Relaxed structures from a DFT study of a neutral Sn atom on Si's site in Cl-covered Si(001)-2×1

They can include metastable forms and reference structures, such as a clean host or a free molecule. Learned potentials proposed many of the starting structures, and made any amorphous part.

A slab (Cl16H32Si223Sn), relaxed in r2SCAN+rVV10 with the first 64 atoms held:
272
Lattice="15.3748 0 0 0 15.3748 0 0 0 32.5" pbc="T T F"
H 1.133 1.922 6
H 2.711 1.922 6
H 4.977 1.922 6
H 6.554 1.922 6
H 8.82 1.922 6
H 10.398 1.922 6
H 12.664 1.922 6
H 14.242 1.922 6
H 1.133 5.766 6
H 2.711 5.766 6
H 4.977 5.766 6
H 6.554 5.766 6
H 8.82 5.766 6
H 10.398 5.766 6
H 12.664 5.766 6
H 14.242 5.766 6
H 1.133 9.609 6
H 2.711 9.609 6
H 4.977 9.609 6
H 6.554 9.609 6
H 8.82 9.609 6
H 10.398 9.609 6
H 12.664 9.609 6
H 14.242 9.609 6
H 1.133 13.453 6
H 2.711 13.453 6
H 4.977 13.453 6
H 6.554 13.453 6
H 8.82 13.453 6
H 10.398 13.453 6
H 12.664 13.453 6
H 14.242 13.453 6
Si 0 1.922 6.968
Si 3.844 1.922 6.968
Si 7.687 1.922 6.968
Si 11.531 1.922 6.968
Si 0 5.766 6.968
Si 3.844 5.766 6.968
Si 7.687 5.766 6.968
Si 11.531 5.766 6.968
Si 0 9.609 6.968
Si 3.844 9.609 6.968
Si 7.687 9.609 6.968
Si 11.531 9.609 6.968
Si 0 13.453 6.968
Si 3.844 13.453 6.968
Si 7.687 13.453 6.968
Si 11.531 13.453 6.968
Si 0 0 8.327
Si 3.844 0 8.327
Si 7.687 0 8.327
Si 11.531 0 8.327
Si 0 3.844 8.327
Si 3.844 3.844 8.327
Si 7.687 3.844 8.327
Si 11.531 3.844 8.327
Si 0 7.687 8.327
Si 3.844 7.687 8.327
Si 7.687 7.687 8.327
Si 11.531 7.687 8.327
Si 0 11.531 8.327
Si 3.844 11.531 8.327
Si 7.687 11.531 8.327
Si 11.531 11.531 8.327
Si 5.766 -0.001 9.688
Si 9.609 -0.001 9.682
Si 1.921 3.843 9.681
Si 5.765 3.843 9.688
Si 9.609 3.843 9.683
Si 13.454 3.843 9.687
Si 1.921 7.688 9.681
Si 5.765 7.688 9.688
Si 9.609 7.688 9.683
Si 13.454 7.688 9.687
Si 1.92 11.535 9.679
Si 5.766 11.532 9.688
Si 9.609 11.532 9.683
Si 13.455 11.535 9.685
Si 1.92 15.37 9.679
Si 13.455 15.371 9.685
Si 1.916 1.916 11.03
Si 5.765 1.921 11.049
Si 9.609 1.921 11.039
Si 13.459 1.916 11.042
Si 1.92 5.766 11.038
Si 5.764 5.766 11.05
Si 9.61 5.766 11.039
Si 13.455 5.765 11.048
Si 1.916 9.615 11.031
Si 5.766 9.611 11.05
Si 9.609 9.611 11.039
Si 13.459 9.615 11.042
Si 1.922 13.453 11.041
Si 9.609 13.453 11.042
Si 5.766 13.453 11.052
Si 13.453 13.453 11.052
Si 0.007 1.919 12.404
Si 3.827 1.91 12.39
Si 7.694 1.922 12.406
Si 11.535 1.911 12.39
Si 0.007 5.765 12.406
Si 3.835 5.766 12.402
Si 7.694 5.765 12.403
Si 11.528 5.766 12.402
Si 0.007 9.611 12.404
Si 3.828 9.622 12.39
Si 7.694 9.609 12.406
Si 11.534 9.621 12.391
Si 0.007 13.452 12.406
Si 3.838 13.453 12.407
Si 7.694 13.453 12.408
Si 11.525 13.453 12.407
Si 3.817 3.827 13.742
Si 11.537 3.828 13.743
Si 3.817 7.705 13.742
Si 11.537 7.704 13.743
Si 0.01 -0.001 13.767
Si 3.833 0 13.767
Si 7.697 0 13.769
Si 11.522 0 13.766
Si 0.011 3.841 13.765
Si 7.697 3.846 13.765
Si 0.011 7.689 13.765
Si 7.697 7.685 13.765
Si 0.01 11.531 13.767
Si 3.833 11.532 13.767
Si 7.697 11.53 13.769
Si 11.522 11.532 13.767
Si 1.922 -0.001 15.149
Si 5.765 0.001 15.109
Si 9.61 0.001 15.149
Si 13.454 -0.001 15.107
Si 1.921 3.842 15.147
Si 5.742 3.821 15.074
Si 9.633 3.823 15.117
Si 13.455 3.841 15.105
Si 1.921 7.689 15.147
Si 5.742 7.71 15.075
Si 9.633 7.708 15.117
Si 13.455 7.69 15.105
Si 1.922 11.532 15.149
Si 5.765 11.53 15.109
Si 9.61 11.53 15.149
Si 13.454 11.532 15.107
Si 5.626 5.766 16.357
Si 9.747 5.766 16.42
Si 1.921 1.921 16.519
Si 5.763 1.923 16.464
Si 9.611 1.923 16.521
Si 13.454 1.921 16.459
Si 1.904 5.765 16.519
Si 13.475 5.765 16.457
Si 1.921 9.61 16.519
Si 5.763 9.609 16.464
Si 9.611 9.609 16.521
Si 13.454 9.61 16.459
Si 1.923 13.453 16.52
Si 5.766 13.453 16.462
Si 9.61 13.453 16.519
Si 13.454 13.453 16.461
Si 11.564 1.919 17.849
Si 11.601 5.765 17.849
Si 11.564 9.612 17.849
Si 11.562 13.453 17.85
Si 3.873 1.919 17.853
Si 7.656 1.884 17.855
Si 15.344 1.921 17.851
Si 3.84 5.765 17.851
Sn 7.655 5.766 17.855
Si 15.346 5.766 17.853
Si 3.873 9.612 17.853
Si 7.656 9.648 17.856
Si 15.344 9.61 17.851
Si 3.875 13.453 17.852
Si 7.658 13.453 17.852
Si 15.344 13.453 17.851
Si 11.576 -0.001 19.212
Si 15.33 0 19.213
Si 3.892 3.84 19.213
Si 11.575 3.84 19.209
Si 15.33 3.842 19.213
Si 3.892 7.691 19.213
Si 11.575 7.691 19.209
Si 15.33 7.689 19.213
Si 3.889 11.533 19.215
Si 11.576 11.532 19.212
Si 15.33 11.532 19.213
Si 7.642 11.551 19.219
Si 3.889 15.373 19.215
Si 7.642 15.355 19.219
Si 7.64 3.703 19.319
Si 7.64 7.828 19.319
Si 1.921 -0.001 20.481
Si 1.924 3.841 20.48
Si 9.63 3.819 20.514
Si 1.924 7.69 20.48
Si 9.631 7.713 20.514
Si 1.921 11.533 20.481
Si 9.613 11.533 20.484
Si 9.613 15.373 20.484
Si 13.451 0 20.662
Si 5.743 3.817 20.703
Si 13.451 3.841 20.662
Si 5.743 7.714 20.703
Si 13.451 7.69 20.662
Si 5.763 11.534 20.671
Si 13.451 11.531 20.662
Si 5.763 15.372 20.671
Si 1.925 1.919 21.811
Si 9.632 1.903 21.838
Si 1.924 5.766 21.806
Si 9.607 5.765 21.81
Si 1.925 9.612 21.81
Si 9.632 9.628 21.838
Si 1.92 13.453 21.811
Si 9.613 13.453 21.814
Si 5.751 1.903 22.091
Si 13.453 1.92 22.059
Si 5.768 5.766 22.065
Si 13.451 5.765 22.053
Si 5.751 9.628 22.091
Si 13.453 9.611 22.059
Si 5.761 13.453 22.068
Si 13.447 13.453 22.055
Si 0.097 1.921 23.295
Si 3.735 1.909 23.322
Si 7.788 1.917 23.308
Si 11.451 1.909 23.327
Si 0.095 5.765 23.292
Si 3.745 5.766 23.301
Si 7.787 5.766 23.305
Si 11.435 5.766 23.299
Si 0.097 9.61 23.295
Si 3.734 9.622 23.321
Si 7.788 9.615 23.308
Si 11.451 9.622 23.327
Si 0.088 13.453 23.294
Si 3.739 13.453 23.309
Si 7.786 13.453 23.304
Si 11.435 13.453 23.308
Si 0.709 3.844 24.51
Si 3.125 3.844 24.518
Si 8.404 3.842 24.517
Si 10.822 3.843 24.518
Si 0.708 7.686 24.51
Si 3.125 7.687 24.518
Si 8.405 7.69 24.517
Si 10.822 7.688 24.519
Si 0.697 11.534 24.515
Si 3.11 11.539 24.531
Si 8.405 11.534 24.525
Si 10.824 11.538 24.537
Si 0.697 15.372 24.515
Si 3.111 15.367 24.531
Si 8.405 15.372 24.525
Si 10.824 15.367 24.537
Cl 15.347 -0.001 26.441
Cl 15.371 3.845 26.441
Cl 15.369 7.686 26.441
Cl 15.347 11.532 26.441
Cl 7.697 3.844 26.451
Cl 3.827 3.851 26.454
Cl 11.521 3.852 26.455
Cl 3.828 7.681 26.453
Cl 7.699 7.687 26.451
Cl 11.521 7.679 26.456
Cl 3.81 11.542 26.467
Cl 7.687 11.539 26.455
Cl 11.514 11.554 26.476
Cl 3.811 15.365 26.467
Cl 7.687 15.367 26.455
Cl 11.513 15.351 26.477

A slab (Cl16H32Si223Sn), relaxed in r2SCAN+rVV10 with the first 64 atoms held:
272
Lattice="15.3748 0 0 0 15.3748 0 0 0 32.5" pbc="T T F"
H 1.133 1.922 6
H 2.711 1.922 6
H 4.977 1.922 6
H 6.554 1.922 6
H 8.82 1.922 6
H 10.398 1.922 6
H 12.664 1.922 6
H 14.242 1.922 6
H 1.133 5.766 6
H 2.711 5.766 6
H 4.977 5.766 6
H 6.554 5.766 6
H 8.82 5.766 6
H 10.398 5.766 6
H 12.664 5.766 6
H 14.242 5.766 6
H 1.133 9.609 6
H 2.711 9.609 6
H 4.977 9.609 6
H 6.554 9.609 6
H 8.82 9.609 6
H 10.398 9.609 6
H 12.664 9.609 6
H 14.242 9.609 6
H 1.133 13.453 6
H 2.711 13.453 6
H 4.977 13.453 6
H 6.554 13.453 6
H 8.82 13.453 6
H 10.398 13.453 6
H 12.664 13.453 6
H 14.242 13.453 6
Si 0 1.922 6.968
Si 3.844 1.922 6.968
Si 7.687 1.922 6.968
Si 11.531 1.922 6.968
Si 0 5.766 6.968
Si 3.844 5.766 6.968
Si 7.687 5.766 6.968
Si 11.531 5.766 6.968
Si 0 9.609 6.968
Si 3.844 9.609 6.968
Si 7.687 9.609 6.968
Si 11.531 9.609 6.968
Si 0 13.453 6.968
Si 3.844 13.453 6.968
Si 7.687 13.453 6.968
Si 11.531 13.453 6.968
Si 0 0 8.327
Si 3.844 0 8.327
Si 7.687 0 8.327
Si 11.531 0 8.327
Si 0 3.844 8.327
Si 3.844 3.844 8.327
Si 7.687 3.844 8.327
Si 11.531 3.844 8.327
Si 0 7.687 8.327
Si 3.844 7.687 8.327
Si 7.687 7.687 8.327
Si 11.531 7.687 8.327
Si 0 11.531 8.327
Si 3.844 11.531 8.327
Si 7.687 11.531 8.327
Si 11.531 11.531 8.327
Si 1.922 0 9.684
Si 5.765 0 9.69
Si 9.61 0 9.684
Si 13.453 0 9.69
Si 1.922 3.844 9.685
Si 5.757 3.83 9.678
Si 9.618 3.83 9.672
Si 13.453 3.844 9.691
Si 1.922 7.687 9.686
Si 5.767 7.688 9.69
Si 9.608 7.688 9.684
Si 13.453 7.687 9.692
Si 1.922 11.531 9.685
Si 5.757 11.545 9.678
Si 9.618 11.545 9.672
Si 13.453 11.53 9.691
Si 1.921 1.922 11.043
Si 9.61 1.918 11.045
Si 5.746 5.745 11.029
Si 9.629 5.746 11.018
Si 1.922 5.765 11.045
Si 1.921 9.609 11.045
Si 5.746 9.629 11.029
Si 9.629 9.63 11.018
Si 1.921 13.453 11.043
Si 9.61 13.456 11.045
Si 5.765 1.919 11.056
Si 13.453 1.921 11.053
Si 13.453 5.766 11.056
Si 13.452 9.609 11.056
Si 5.765 13.456 11.056
Si 13.453 13.453 11.053
Si 7.694 5.631 12.317
Si 7.693 9.744 12.317
Si 0.006 1.921 12.41
Si 3.836 1.921 12.41
Si 7.694 1.901 12.413
Si 11.526 1.921 12.41
Si 0.006 5.765 12.412
Si 3.837 5.764 12.414
Si 11.525 5.764 12.415
Si 0.006 9.609 12.412
Si 3.836 9.612 12.414
Si 11.525 9.611 12.415
Si 0.006 13.453 12.41
Si 3.836 13.455 12.41
Si 7.694 13.473 12.413
Si 11.526 13.454 12.41
Si 0.01 0 13.772
Si 3.833 0.001 13.773
Si 7.697 0 13.779
Si 11.522 0 13.773
Si 0.01 3.843 13.772
Si 3.831 3.842 13.773
Si 7.697 3.806 13.774
Si 11.524 3.841 13.773
Si 0.01 7.687 13.774
Si 3.794 7.688 13.777
Sn 7.7 7.687 13.785
Si 11.559 7.688 13.779
Si 0.01 11.531 13.773
Si 3.831 11.534 13.773
Si 11.524 11.534 13.773
Si 7.697 11.568 13.774
Si 5.763 0 15.116
Si 13.454 0 15.114
Si 5.762 3.845 15.113
Si 13.455 3.843 15.115
Si 13.473 7.687 15.12
Si 5.762 11.53 15.113
Si 13.455 11.532 15.115
Si 1.921 0 15.155
Si 9.612 0 15.157
Si 1.92 3.843 15.156
Si 9.613 3.845 15.155
Si 1.901 7.687 15.161
Si 5.623 7.688 15.22
Si 1.92 11.532 15.157
Si 9.613 11.53 15.155
Si 9.752 7.688 15.266
Si 1.921 1.921 16.526
Si 5.763 1.923 16.468
Si 9.612 1.923 16.526
Si 13.454 1.921 16.468
Si 5.74 5.743 16.503
Si 1.92 5.762 16.53
Si 13.456 5.762 16.471
Si 1.92 9.612 16.53
Si 5.74 9.632 16.503
Si 13.456 9.612 16.471
Si 1.921 13.454 16.526
Si 5.763 13.452 16.468
Si 9.612 13.452 16.527
Si 13.454 13.454 16.468
Si 9.636 5.742 16.563
Si 9.636 9.633 16.563
Si 3.872 1.921 17.86
Si 7.656 1.923 17.855
Si 11.565 1.921 17.86
Si 15.344 1.921 17.859
Si 3.857 5.747 17.886
Si 11.582 5.747 17.886
Si 7.657 5.767 17.86
Si 15.344 5.762 17.862
Si 3.857 9.627 17.886
Si 7.657 9.608 17.861
Si 11.582 9.627 17.886
Si 15.344 9.613 17.863
Si 3.872 13.453 17.86
Si 7.656 13.452 17.855
Si 11.565 13.453 17.86
Si 15.344 13.454 17.859
Si 3.887 0 19.22
Si 7.642 0 19.216
Si 11.578 0 19.22
Si 15.33 0 19.22
Si 3.877 3.83 19.239
Si 7.643 3.843 19.219
Si 11.589 3.83 19.239
Si 15.329 3.84 19.224
Si 3.885 7.687 19.224
Si 7.643 7.688 19.222
Si 11.582 7.687 19.225
Si 15.33 7.687 19.22
Si 3.877 11.545 19.239
Si 7.643 11.532 19.219
Si 11.589 11.545 19.239
Si 15.329 11.535 19.224
Si 1.92 0 20.489
Si 9.609 0 20.483
Si 1.913 3.835 20.501
Si 9.61 3.841 20.487
Si 1.919 7.687 20.49
Si 9.611 7.687 20.485
Si 1.913 11.54 20.501
Si 9.61 11.534 20.487
Si 5.766 0 20.667
Si 13.455 0 20.673
Si 5.766 3.841 20.671
Si 13.462 3.835 20.685
Si 5.764 7.688 20.67
Si 13.457 7.687 20.675
Si 5.766 11.534 20.671
Si 13.462 11.539 20.685
Si 1.916 1.915 21.826
Si 9.608 1.92 21.814
Si 1.92 5.765 21.818
Si 9.61 5.765 21.812
Si 1.919 9.61 21.818
Si 9.61 9.61 21.812
Si 1.916 13.46 21.826
Si 9.608 13.455 21.814
Si 5.766 1.92 22.064
Si 13.458 1.915 22.075
Si 5.766 5.765 22.062
Si 13.456 5.765 22.068
Si 5.766 9.61 22.062
Si 13.456 9.61 22.068
Si 5.766 13.455 22.064
Si 13.458 13.459 22.075
Si 0.097 1.915 23.322
Si 3.748 1.92 23.307
Si 7.784 1.92 23.305
Si 11.434 1.92 23.305
Si 0.098 5.766 23.312
Si 3.748 5.765 23.304
Si 7.785 5.766 23.302
Si 11.435 5.765 23.303
Si 0.098 9.609 23.312
Si 3.747 9.61 23.304
Si 7.785 9.61 23.302
Si 11.434 9.61 23.303
Si 0.097 13.459 23.322
Si 3.748 13.455 23.307
Si 7.784 13.455 23.305
Si 11.433 13.454 23.305
Si 0.721 0 24.541
Si 3.137 0 24.527
Si 8.401 0 24.522
Si 10.817 0 24.521
Si 0.717 3.843 24.525
Si 3.133 3.843 24.52
Si 8.401 3.844 24.517
Si 10.817 3.843 24.517
Si 0.716 7.687 24.525
Si 3.133 7.688 24.519
Si 8.402 7.688 24.516
Si 10.818 7.687 24.517
Si 0.716 11.531 24.525
Si 3.133 11.531 24.52
Si 8.401 11.531 24.517
Si 10.818 11.531 24.518
Cl 0.024 -0.001 26.478
Cl 3.854 -0.001 26.457
Cl 7.696 0 26.456
Cl 11.53 0 26.453
Cl 0.016 3.847 26.461
Cl 3.843 3.846 26.453
Cl 7.694 3.844 26.45
Cl 11.525 3.843 26.45
Cl 0.013 7.687 26.46
Cl 3.845 7.687 26.451
Cl 7.696 7.688 26.45
Cl 11.526 7.687 26.45
Cl 0.015 11.527 26.461
Cl 3.842 11.532 26.453
Cl 7.694 11.529 26.451
Cl 11.527 11.531 26.45
